Relaxed structures from a DFT study of interstitial H in amorphous In-Ga-Zn oxide (In:Ga:Zn = 3:1:1)

They can include metastable forms and reference structures, such as a clean host or a free molecule. Learned potentials proposed many of the starting structures, and made any amorphous part.

A periodic cell (Ga14HIn42O98Zn14, charge -1), relaxed in r2SCAN:
169
Lattice="13.0672 0 0 0 13.0672 0 0 0 13.0672" pbc="T T T"
O 3.611 5.373 0.097
O 4.269 11.181 0.069
Ga 5.495 2.008 0.189
Ga 0.026 8.64 0.349
Ga 12.554 3.797 0.446
O 6.887 3.119 0.516
O 6.612 9.523 0.466
O 0.221 10.41 0.456
H 8.208 12.36 0.666
O 1.237 3.088 0.788
O 6.566 6.573 0.89
O 11.981 1.991 0.972
In 2.521 7.157 1.065
O 9.187 4.523 1.31
In 7.957 8.149 1.28
O 2.501 0.238 1.424
O 9.279 1.506 1.388
In 4.706 9.54 1.359
In 9.552 11.305 1.394
Zn 4.288 12.485 1.437
O 5.642 0.761 1.501
In 2.893 4.007 1.617
In 7.184 4.798 1.633
In 0.275 12.224 1.659
O 11.924 4.897 1.826
O 0.539 7.873 1.893
O 11.208 12.433 2.044
In 7.587 0.606 2.147
O 9.534 9.333 2.133
Ga 10.891 1.192 2.227
O 2.144 5.71 2.52
O 3.156 8.589 2.568
Ga 10.128 5.248 2.683
O 8.654 6.749 2.833
O 4.964 11.12 2.834
O 6.63 8.729 3.039
O 3.646 2.825 3.1
In 0.118 6.147 3.073
Zn 1.181 9.256 3.142
O 8.041 11.764 3.082
O 0.404 0.686 3.275
In 2.446 1.144 3.347
Ga 6.72 10.526 3.338
O 0.907 11.068 3.281
O 6.462 4.751 3.509
O 11.16 6.511 3.821
O 10.929 1.918 3.894
In 9.8 8.206 3.938
O 7.593 1.465 4.032
In 6.845 6.801 4.201
O 9.505 4.412 4.29
In 12.862 2.403 4.504
O 0.165 4.521 4.505
O 0.917 7.755 4.474
In 3.047 7.804 4.647
Zn 0.299 12.19 4.673
O 3.634 0.236 4.767
In 7.578 3.507 4.813
O 4.874 6.959 4.848
Zn 4.298 3.012 4.851
In 4.298 11.381 4.937
O 11.202 9.267 5.037
Zn 7.366 12.885 5.043
O 6.406 11.025 5.125
O 1.657 2.023 5.291
O 3.165 9.737 5.39
In 11.134 5.057 5.473
O 8.129 8.005 5.515
O 11.777 12.778 5.582
In 10.245 1.339 5.845
In 10.522 11.037 5.839
O 5.843 2.802 5.904
Zn 12.675 8.201 5.93
O 9.136 12.625 5.861
O 6.921 5.464 6.02
O 3.357 4.183 6.084
O 11.613 3.102 6.223
In 1.374 5.057 6.163
Zn 7.184 9.568 6.289
O 1.125 11.977 6.483
O 8.438 2.493 6.617
In 4.781 5.806 6.571
O 12.607 6.225 6.553
O 2.643 6.716 6.579
In 2.465 0.619 6.658
O 6.682 0.059 6.987
O 8.833 10.283 7.12
O 3.713 11.918 7.119
O 9.913 5.556 7.234
In 2.33 10.336 7.209
Ga 6.643 1.891 7.257
In 7.925 6.585 7.4
O 0.712 9.018 7.411
Zn 9.358 3.795 7.649
Zn 8.372 12.156 7.625
O 5.968 10.037 7.702
O 11.333 11.026 7.75
In 12.497 12.717 7.689
O 10.989 1.153 7.919
Zn 5.461 11.889 7.915
O 3.651 1.821 7.96
Zn 12.402 2.637 7.969
Ga 3.263 3.625 7.969
O 0.787 1.238 8.105
O 1.47 4.09 8.088
O 5.63 7.223 8.098
O 11.173 8.278 8.088
Zn 1.809 7.444 8.184
O 4.649 4.741 8.383
In 11.664 6.245 8.442
Ga 9.612 9.229 8.421
O 3.151 8.873 8.661
Ga 5.035 8.871 8.712
O 8.48 7.876 8.906
In 12.481 9.766 8.89
O 6.368 2.084 9.079
O 7.362 5.332 9.155
O 11.998 4.094 9.262
O 9.448 3.192 9.415
O 0.532 6.615 9.429
O 8.639 12.793 9.359
Zn 9.847 1.278 9.518
Ga 5.498 5.95 9.576
O 0.296 11.815 9.564
O 5.205 12.528 9.723
Zn 1.19 0.546 9.874
In 4.303 1.473 9.9
O 9.949 10.099 10.013
In 0.874 3.95 10.183
O 2.985 3.371 10.346
In 7.381 3.509 10.318
O 10.735 6.179 10.402
O 5.044 9.612 10.477
Ga 10.518 4.258 10.58
O 3.916 6.572 10.582
In 7.033 0.213 10.666
In 8.5 6.611 10.679
O 10.707 0.135 10.864
O 6.513 7.331 10.875
O 12.542 9.258 10.883
Ga 9.531 11.719 10.89
O 2.8 0.333 10.992
In 3.045 8.433 11.022
O 2.32 10.351 11.013
O 0.524 2 11.068
In 4.016 11.524 11.148
O 5.609 4.606 11.176
In 12.772 6.764 11.345
O 8.222 1.825 11.372
O 7.705 11.391 11.354
O 8.765 4.679 11.516
In 6.921 9.454 11.496
O 5.472 1.236 11.62
In 0.476 11.097 11.559
Ga 3.876 4.189 11.71
In 10.545 9.096 11.802
O 0.194 4.848 11.995
In 11.872 1.209 12.1
O 11.027 3.246 12.064
O 8.691 8.207 12.159
In 5.279 6.589 12.381
O 1.378 7.735 12.358
O 10.327 11.004 12.517
In 1.979 1.405 12.74
O 0.368 12.926 12.694
O 11.625 7.686 12.875
O 3.8 2.761 13.04
In 9.036 2.963 12.97
O 4.007 8.162 12.985

A periodic cell (Ga14HIn42O98Zn14, charge -1), relaxed in HSE06:
169
Lattice="13.0672 0 0 0 13.0672 0 0 0 13.0672" pbc="T T T"
O 3.607 5.371 0.09
O 4.275 11.194 0.064
Ga 5.515 2.026 0.174
Ga 0.031 8.64 0.321
Ga 12.552 3.795 0.437
O 0.211 10.408 0.447
O 6.883 3.152 0.518
O 6.595 9.512 0.489
H 8.236 12.365 0.688
O 1.238 3.083 0.759
O 6.567 6.565 0.876
O 11.976 1.997 0.969
In 2.51 7.15 1.053
O 9.186 4.54 1.296
In 7.938 8.143 1.299
In 4.678 9.554 1.342
O 2.525 0.264 1.433
O 9.269 1.541 1.39
In 9.554 11.29 1.421
Zn 4.306 12.497 1.439
O 5.682 0.757 1.457
In 2.88 4 1.597
In 7.194 4.815 1.64
In 0.246 12.217 1.664
O 11.93 4.895 1.82
O 0.532 7.865 1.865
O 11.192 12.449 2.033
In 7.603 0.595 2.14
Ga 10.879 1.207 2.218
O 9.507 9.331 2.158
O 2.114 5.695 2.475
O 3.148 8.582 2.555
Ga 10.126 5.256 2.672
O 8.654 6.747 2.837
O 4.955 11.103 2.831
O 3.612 2.85 3.11
In 0.116 6.145 3.059
O 6.638 8.708 3.059
Zn 1.187 9.249 3.108
O 8.008 11.756 3.088
O 0.41 0.688 3.271
In 2.44 1.158 3.35
Ga 6.703 10.503 3.34
O 0.854 11.054 3.267
O 6.507 4.745 3.521
O 11.163 6.515 3.808
O 10.949 1.886 3.908
In 9.784 8.2 3.948
O 7.611 1.445 4.018
In 6.845 6.795 4.229
O 9.529 4.407 4.276
O 0.935 7.743 4.449
In 12.857 2.409 4.509
O 0.159 4.521 4.522
In 3.054 7.818 4.64
Zn 0.309 12.197 4.672
O 3.593 0.207 4.752
Zn 4.334 3.08 4.833
In 7.616 3.477 4.793
O 4.857 6.939 4.839
In 4.301 11.381 4.931
Zn 7.395 12.854 5.031
O 11.184 9.252 5.051
O 6.388 11 5.125
O 1.627 2.007 5.299
O 3.163 9.745 5.375
In 11.145 5.074 5.456
O 8.14 7.995 5.512
O 11.778 12.738 5.602
In 10.26 1.281 5.837
O 5.879 2.791 5.876
Zn 12.696 8.199 5.903
In 10.535 11.001 5.891
O 9.152 12.582 5.867
O 6.897 5.485 6.035
O 3.355 4.204 6.08
O 11.561 3.114 6.244
In 1.371 5.077 6.174
Zn 7.19 9.555 6.311
O 1.135 11.984 6.486
In 2.469 0.618 6.649
O 8.477 2.47 6.585
In 4.769 5.846 6.593
O 12.603 6.232 6.55
O 2.63 6.731 6.573
O 6.702 0.055 6.982
O 8.842 10.265 7.149
O 3.718 11.921 7.102
Ga 6.684 1.889 7.234
O 9.937 5.52 7.229
In 2.338 10.345 7.189
In 7.962 6.507 7.418
O 0.709 9.048 7.392
Zn 9.571 3.675 7.596
Zn 8.374 12.143 7.64
O 5.978 10.045 7.728
In 12.514 12.709 7.696
O 11.344 11.033 7.791
O 11.001 1.143 7.916
Ga 3.257 3.632 7.949
Zn 5.458 11.9 7.915
O 3.627 1.828 7.965
Zn 12.433 2.628 7.957
O 0.794 1.225 8.104
O 1.468 4.098 8.089
O 5.595 7.239 8.118
O 11.168 8.287 8.125
Zn 1.811 7.481 8.182
O 4.616 4.764 8.383
In 11.661 6.256 8.439
Ga 9.596 9.207 8.454
O 3.145 8.918 8.656
Ga 5.028 8.89 8.731
O 8.498 7.818 8.895
In 12.494 9.753 8.889
O 6.374 2.101 9.046
O 7.325 5.348 9.178
O 12.017 4.084 9.261
O 9.464 3.183 9.401
O 0.499 6.685 9.414
O 8.629 12.791 9.377
Zn 9.857 1.259 9.529
Ga 5.477 5.963 9.58
O 0.312 11.823 9.574
O 5.198 12.546 9.73
Zn 1.2 0.537 9.88
In 4.305 1.483 9.887
O 9.87 10.085 10.046
In 0.873 3.906 10.191
In 7.391 3.518 10.278
O 2.973 3.373 10.365
O 10.742 6.163 10.391
O 5.044 9.631 10.496
Ga 10.52 4.253 10.571
O 3.921 6.619 10.584
In 7.027 0.234 10.665
In 8.483 6.615 10.697
O 10.678 0.133 10.915
O 6.516 7.362 10.901
O 12.518 9.32 10.884
Ga 9.5 11.714 10.924
O 2.815 0.347 11.003
In 3.056 8.456 11.042
O 2.33 10.362 11.043
O 0.517 1.978 11.075
O 5.595 4.623 11.171
In 4.019 11.536 11.15
In 12.773 6.741 11.333
O 8.2 1.854 11.366
O 7.668 11.415 11.375
O 8.766 4.681 11.488
In 6.917 9.467 11.529
O 5.481 1.29 11.589
In 0.483 11.105 11.561
Ga 3.883 4.174 11.721
In 10.535 9.098 11.804
O 0.191 4.835 11.974
In 11.873 1.207 12.109
O 11.02 3.241 12.059
O 8.689 8.206 12.178
O 1.376 7.732 12.339
In 5.275 6.589 12.378
O 10.281 10.981 12.542
In 1.983 1.392 12.749
O 0.368 12.924 12.712
O 11.638 7.689 12.833
In 9.02 2.983 12.958
O 3.998 8.154 12.997
O 3.81 2.76 13.052

A periodic cell (Ga14HIn42O98Zn14, charge -1), relaxed in r2SCAN:
169
Lattice="13.0672 0 0 0 13.0672 0 0 0 13.0672" pbc="T T T"
H 3.616 2.131 0.042
O 4.234 11.123 0.009
Ga 5.418 2.236 0.298
Ga 13.046 8.612 0.331
Ga 12.641 3.746 0.471
O 6.582 9.455 0.537
O 0.222 10.371 0.458
O 7.243 2.562 0.815
O 1.328 3.053 0.791
O 5.117 4.011 0.849
O 11.976 1.963 0.96
O 6.745 6.445 0.974
In 2.453 7.107 0.97
O 9.425 0.925 1.204
In 8.001 8.103 1.325
In 4.628 9.482 1.283
O 5.524 0.74 1.404
O 9.169 4.298 1.435
Zn 4.249 12.431 1.399
O 2.413 0.07 1.486
In 3.08 4.017 1.462
In 9.728 11.282 1.503
In 7.081 4.514 1.629
In 0.414 12.129 1.697
O 11.938 4.853 1.8
O 0.497 7.815 1.864
In 7.496 0.822 2.086
Ga 10.986 1.049 2.245
O 9.597 9.302 2.181
O 11.387 12.297 2.193
O 2.18 5.644 2.413
O 7.919 11.793 2.446
O 3.133 8.53 2.491
Ga 10.107 5.204 2.705
O 4.93 11.043 2.776
O 8.755 6.716 2.865
In 0.162 6.051 3.04
O 3.567 2.805 3.089
O 6.776 8.723 3.095
Zn 1.164 9.177 3.114
Ga 6.739 10.55 3.123
O 0.399 0.65 3.318
In 2.441 1.119 3.362
O 0.943 10.982 3.361
O 6.532 4.741 3.561
O 11.222 6.453 3.83
O 10.922 1.859 3.868
O 7.635 1.468 4.032
In 9.872 8.155 3.968
In 6.908 6.772 4.187
O 9.534 4.381 4.342
O 0.979 7.668 4.445
In 12.869 2.367 4.524
O 0.182 4.485 4.526
In 3.099 7.798 4.618
Zn 0.27 12.15 4.695
O 3.655 0.197 4.763
Zn 4.295 3.026 4.793
O 4.923 6.953 4.826
In 7.603 3.529 4.867
O 6.544 11.11 4.934
In 4.373 11.367 4.905
O 11.237 9.24 5.087
Zn 7.307 12.976 5.091
O 1.668 1.988 5.32
O 3.251 9.723 5.38
In 11.159 5.023 5.495
O 8.161 8.002 5.545
O 11.754 12.727 5.632
In 10.22 1.31 5.841
O 9.101 12.588 5.833
O 5.824 2.786 5.875
Zn 12.741 8.153 5.882
In 10.523 10.992 5.925
O 3.365 4.196 6.048
O 6.95 5.465 6.065
O 11.607 3.035 6.197
In 1.382 5.091 6.162
Zn 7.214 9.632 6.191
O 1.113 11.968 6.509
O 8.415 2.491 6.639
In 4.805 5.805 6.554
O 12.599 6.224 6.566
O 2.682 6.731 6.58
In 2.47 0.6 6.669
O 6.658 0.082 7.002
O 3.719 11.928 7.14
O 9.909 5.566 7.234
In 2.341 10.333 7.166
O 8.815 10.286 7.159
Ga 6.607 1.921 7.267
In 7.96 6.658 7.388
O 0.733 8.986 7.366
O 5.941 10.109 7.58
Zn 8.357 12.176 7.646
Zn 9.193 3.875 7.694
In 12.474 12.693 7.739
O 10.903 1.095 7.94
Ga 3.258 3.633 7.906
O 11.304 10.995 7.853
O 3.627 1.826 7.993
Zn 12.274 2.583 7.973
Zn 5.44 11.956 7.981
O 0.73 1.256 8.126
O 1.485 4.158 8.089
O 5.67 7.265 8.075
Zn 1.881 7.417 8.228
O 11.102 8.281 8.198
O 4.66 4.744 8.371
In 11.627 6.249 8.453
Ga 9.56 9.255 8.506
O 3.178 8.925 8.619
Ga 5.051 8.929 8.624
In 12.537 9.689 8.869
O 8.415 7.892 8.975
O 6.347 2.135 9.066
O 7.415 5.319 9.148
O 11.944 4.072 9.238
O 9.387 3.192 9.416
O 0.441 6.757 9.42
O 8.519 12.762 9.414
Ga 5.605 6.005 9.528
O 0.375 11.78 9.537
Zn 9.755 1.257 9.563
Zn 1.227 0.506 9.85
O 5.208 12.626 9.809
In 4.285 1.606 9.964
In 0.77 3.79 10.144
O 9.7 10.107 10.122
O 3.631 6.547 10.198
O 2.885 3.374 10.332
In 7.317 3.475 10.39
O 10.674 6.118 10.426
O 5.081 9.619 10.42
Ga 10.441 4.22 10.591
In 8.441 6.581 10.729
O 10.703 0.055 10.837
In 6.969 0.283 10.794
O 12.428 9.363 10.895
O 2.83 0.327 10.983
O 5.457 4.72 11.049
O 6.38 7.234 10.978
In 3.088 8.399 11.021
O 2.315 10.293 11.008
Ga 9.405 11.754 10.954
O 0.496 1.902 11.076
Ga 3.554 4.88 11.057
In 3.978 11.501 11.091
O 8.341 1.769 11.338
In 12.728 6.691 11.351
In 0.473 11.075 11.548
O 5.588 1.754 11.584
O 8.667 4.628 11.598
In 6.878 9.447 11.566
O 7.602 11.486 11.574
In 10.481 9.124 11.819
O 11.017 3.171 12.017
O 0.166 4.771 11.959
In 11.848 1.128 12.095
O 8.634 8.196 12.181
O 1.326 7.758 12.305
In 5.354 6.268 12.608
O 10.195 11.024 12.597
O 0.356 12.871 12.707
In 1.95 1.311 12.771
O 3.244 5.426 12.797
O 11.576 7.677 12.835
O 4.08 7.993 12.917
In 9.173 2.775 13.036

A periodic cell (Ga14HIn42O98Zn14, charge -1), relaxed in HSE06:
169
Lattice="13.0672 0 0 0 13.0672 0 0 0 13.0672" pbc="T T T"
H 3.593 2.11 0.033
O 4.245 11.138 0.005
Ga 5.431 2.209 0.302
Ga 13.057 8.613 0.306
O 0.229 10.37 0.446
Ga 12.652 3.749 0.48
O 6.559 9.418 0.543
O 7.243 2.565 0.816
O 1.336 3.06 0.772
O 5.092 3.944 0.892
O 11.99 1.97 0.957
O 6.731 6.43 0.958
In 2.45 7.099 0.963
O 9.426 0.986 1.21
In 7.984 8.087 1.338
In 4.604 9.5 1.27
O 5.545 0.73 1.42
O 9.14 4.327 1.417
Zn 4.252 12.439 1.401
O 2.407 0.067 1.499
In 3.075 4.006 1.471
In 9.74 11.245 1.527
In 7.046 4.508 1.625
In 0.408 12.129 1.693
O 11.936 4.851 1.802
O 0.496 7.806 1.838
In 7.514 0.822 2.08
Ga 10.987 1.064 2.234
O 9.587 9.28 2.191
O 11.377 12.312 2.156
O 2.152 5.634 2.384
O 7.928 11.783 2.433
O 3.133 8.522 2.481
Ga 10.084 5.205 2.699
O 4.934 11.026 2.773
O 8.745 6.716 2.875
In 0.156 6.053 3.03
O 3.52 2.816 3.123
O 6.803 8.722 3.115
Zn 1.171 9.172 3.083
Ga 6.742 10.546 3.121
O 0.401 0.655 3.32
O 0.901 10.972 3.342
In 2.433 1.117 3.368
O 6.567 4.743 3.567
O 11.217 6.453 3.821
O 10.946 1.833 3.88
O 7.636 1.457 4.02
In 9.855 8.145 3.974
In 6.903 6.767 4.212
O 9.547 4.374 4.337
O 0.987 7.671 4.425
In 12.872 2.373 4.531
O 0.184 4.488 4.537
In 3.099 7.806 4.614
Zn 0.279 12.154 4.69
O 3.624 0.168 4.754
Zn 4.301 3.052 4.806
O 4.907 6.943 4.825
In 7.618 3.51 4.856
O 6.534 11.109 4.929
In 4.375 11.363 4.893
O 11.208 9.23 5.095
Zn 7.323 12.972 5.101
O 1.647 1.97 5.334
O 3.255 9.726 5.37
In 11.176 5.033 5.473
O 8.163 7.983 5.556
O 11.753 12.693 5.64
In 10.244 1.268 5.834
O 9.114 12.566 5.838
O 5.848 2.772 5.864
Zn 12.748 8.157 5.865
In 10.525 10.971 5.953
O 3.367 4.209 6.068
O 6.926 5.474 6.071
O 11.58 3.044 6.205
In 1.383 5.091 6.175
Zn 7.216 9.623 6.206
O 1.121 11.972 6.507
O 8.441 2.468 6.611
In 4.793 5.833 6.575
O 12.602 6.226 6.563
O 2.663 6.737 6.569
In 2.473 0.598 6.671
O 6.675 0.088 7.012
In 2.345 10.34 7.147
O 3.716 11.929 7.126
O 9.935 5.54 7.224
O 8.819 10.279 7.176
Ga 6.631 1.927 7.266
In 7.987 6.597 7.393
O 0.724 9.018 7.36
Zn 9.381 3.771 7.633
O 5.94 10.112 7.592
Zn 8.363 12.171 7.657
In 12.487 12.683 7.733
O 10.92 1.089 7.935
Ga 3.257 3.642 7.92
O 11.313 11.001 7.865
O 3.606 1.833 8.011
Zn 12.31 2.576 7.962
Zn 5.433 11.964 7.974
O 0.735 1.236 8.121
O 1.48 4.153 8.093
O 5.644 7.279 8.089
Zn 1.862 7.452 8.207
O 11.105 8.288 8.213
O 4.638 4.772 8.383
In 11.633 6.26 8.446
Ga 9.553 9.24 8.519
O 3.169 8.949 8.614
Ga 5.043 8.943 8.636
In 12.532 9.691 8.873
O 8.438 7.852 8.953
O 6.343 2.158 9.06
O 11.964 4.064 9.239
O 7.393 5.345 9.162
O 9.41 3.188 9.4
O 0.427 6.794 9.415
O 8.519 12.769 9.427
Ga 5.597 6.027 9.537
O 0.367 11.783 9.545
Zn 9.769 1.247 9.57
O 5.204 12.629 9.807
Zn 1.22 0.5 9.855
In 4.275 1.6 9.97
O 9.671 10.102 10.131
In 0.775 3.778 10.157
O 3.658 6.564 10.247
O 2.886 3.399 10.342
In 7.351 3.506 10.336
O 10.693 6.114 10.408
O 5.08 9.63 10.43
Ga 10.452 4.222 10.584
In 8.441 6.594 10.728
In 6.963 0.301 10.784
O 10.665 0.068 10.896
O 12.414 9.408 10.894
O 2.825 0.322 10.979
O 6.394 7.27 10.975
In 3.083 8.412 11.027
O 2.327 10.302 11.024
Ga 9.384 11.751 10.971
O 0.494 1.899 11.079
O 5.477 4.744 11.069
Ga 3.582 4.882 11.082
In 3.984 11.511 11.094
O 8.294 1.815 11.329
In 12.726 6.677 11.34
In 0.486 11.081 11.546
O 5.542 1.688 11.601
O 8.689 4.648 11.559
In 6.875 9.463 11.583
O 7.576 11.497 11.563
In 10.475 9.13 11.817
O 10.999 3.16 12.011
O 0.157 4.768 11.952
In 11.854 1.139 12.103
O 8.634 8.199 12.183
O 1.326 7.746 12.29
In 5.356 6.337 12.582
O 10.145 11 12.616
O 0.358 12.872 12.707
In 1.95 1.303 12.776
O 3.291 5.439 12.821
O 11.588 7.689 12.799
O 4.057 8.016 12.919
In 9.154 2.802 13.022

A periodic cell (Ga14HIn42O98Zn14, charge -1), relaxed in r2SCAN:
169
Lattice="13.0672 0 0 0 13.0672 0 0 0 13.0672" pbc="T T T"
O 3.621 2.725 0.016
O 3.596 5.47 0.146
O 4.344 11.25 0.058
Ga 5.315 2.03 0.159
O 6.731 3.202 0.242
Ga 0.04 8.684 0.271
O 0.213 10.456 0.444
O 6.571 9.368 0.491
O 11.458 2.182 0.748
Ga 12.434 3.789 0.717
O 1.047 3.043 0.93
O 6.614 6.467 0.978
In 2.493 7.169 1.062
O 9.094 1.099 1.16
In 8.001 8.058 1.303
In 4.634 9.578 1.279
O 9.162 4.144 1.421
O 2.459 0.203 1.466
In 2.82 4.023 1.531
In 9.771 11.121 1.512
Zn 4.261 12.511 1.46
O 5.532 0.879 1.577
In 7.179 4.641 1.641
In 0.361 12.218 1.692
O 0.489 7.906 1.859
O 11.26 12.464 1.992
Ga 10.711 1.165 2.133
O 11.825 4.867 2.073
In 7.423 0.646 2.23
O 9.603 9.191 2.222
O 2.029 5.694 2.475
O 3.147 8.605 2.534
O 7.968 11.683 2.472
Ga 10.047 5.147 2.75
O 8.697 6.601 2.817
O 4.985 11.09 2.798
O 3.609 2.911 3.078
In 0.071 6.204 3.136
O 6.811 8.678 3.103
Zn 1.108 9.26 3.125
Ga 6.756 10.49 3.192
O 0.394 0.711 3.268
O 0.857 11.066 3.347
In 2.449 1.214 3.352
O 6.46 4.652 3.524
O 10.868 1.871 3.796
O 11.147 6.511 3.975
In 9.788 8.128 4.037
O 7.697 1.401 4.092
In 6.854 6.734 4.188
O 9.504 4.364 4.373
In 12.82 2.399 4.461
O 0.146 4.514 4.545
O 0.926 7.766 4.46
In 3.059 7.852 4.624
O 3.647 0.226 4.705
Zn 0.282 12.248 4.712
Zn 4.359 3.144 4.78
O 4.885 6.976 4.811
In 7.607 3.516 4.906
In 4.362 11.39 4.912
O 11.215 9.288 5.036
O 6.545 11.066 4.974
Zn 7.33 12.91 5.156
O 1.636 2.051 5.268
O 3.202 9.769 5.379
In 11.156 5.018 5.542
O 8.164 7.924 5.539
O 11.761 12.796 5.673
In 10.19 1.296 5.789
O 9.136 12.547 5.846
O 5.855 2.718 5.852
Zn 12.646 8.171 5.898
O 6.9 5.437 6.018
In 10.573 10.991 5.972
O 3.43 4.225 6.082
In 1.427 5.05 6.128
O 11.579 2.997 6.179
Zn 7.219 9.545 6.232
O 2.652 6.763 6.548
O 1.123 12.081 6.509
In 2.498 0.678 6.617
O 8.456 2.446 6.619
In 4.767 5.895 6.588
O 12.637 6.223 6.598
O 6.712 0.037 7.033
O 3.736 11.949 7.044
O 8.814 10.264 7.149
In 2.317 10.415 7.175
Ga 6.617 1.875 7.264
O 9.945 5.356 7.306
O 0.713 9.091 7.286
In 8.034 6.434 7.382
O 5.908 10.05 7.55
Zn 8.427 12.156 7.675
In 12.483 12.741 7.789
O 3.683 1.81 7.927
Zn 9.524 3.508 7.907
O 11.334 11.025 7.907
Zn 5.445 11.892 7.901
O 10.878 1.182 8.023
Zn 12.273 2.63 7.972
Ga 3.36 3.639 8.011
O 1.566 4.181 8.035
O 11.101 8.303 7.993
O 0.726 1.355 8.15
O 5.615 7.28 8.107
Zn 1.767 7.502 8.106
O 4.728 4.803 8.379
Ga 9.541 9.178 8.449
In 11.632 6.298 8.464
O 3.125 8.923 8.672
Ga 5.02 8.935 8.662
O 8.465 7.763 8.868
In 12.536 9.605 8.878
O 6.322 2.09 9.07
O 7.339 5.341 9.23
O 12.007 4.15 9.264
O 0.352 7.148 9.411
O 8.635 12.713 9.44
O 0.486 11.837 9.483
Ga 5.569 6.026 9.565
O 5.173 12.529 9.68
Zn 1.303 0.539 9.818
Zn 9.915 1.184 9.755
In 4.333 1.553 9.948
In 7.885 3.36 9.854
In 0.944 3.683 9.982
O 3.169 3.35 10.149
O 9.595 9.922 10.125
O 10.716 6.268 10.381
O 5.08 9.619 10.443
O 3.911 6.532 10.559
In 6.957 0.143 10.66
In 8.52 6.542 10.685
Ga 10.807 4.378 10.873
O 6.505 7.29 10.92
O 12.395 9.545 10.904
O 10.85 12.832 10.889
O 2.813 0.346 11.002
In 3.037 8.469 10.979
Ga 9.454 11.598 10.965
O 0.577 1.957 11.092
O 2.326 10.386 11.108
In 4.013 11.573 11.145
O 8.141 1.75 11.237
O 10.597 2.536 11.182
O 5.431 4.683 11.34
O 1.526 5.086 11.346
Ga 3.368 4.824 11.363
In 12.999 6.492 11.408
O 8.923 4.554 11.459
In 6.953 9.425 11.521
In 0.453 11.2 11.522
O 7.629 11.418 11.537
O 5.382 1.049 11.712
In 10.533 8.937 11.766
H 5.951 4.09 11.928
In 11.887 1.135 12.008
O 12.084 4.681 12.206
O 8.682 8.064 12.239
O 1.405 7.788 12.335
In 5.317 6.616 12.501
O 10.111 10.793 12.619
In 1.976 1.421 12.756
In 9.008 2.778 12.845
O 11.747 7.615 12.767
O 0.356 12.984 12.759
O 3.992 8.185 12.924
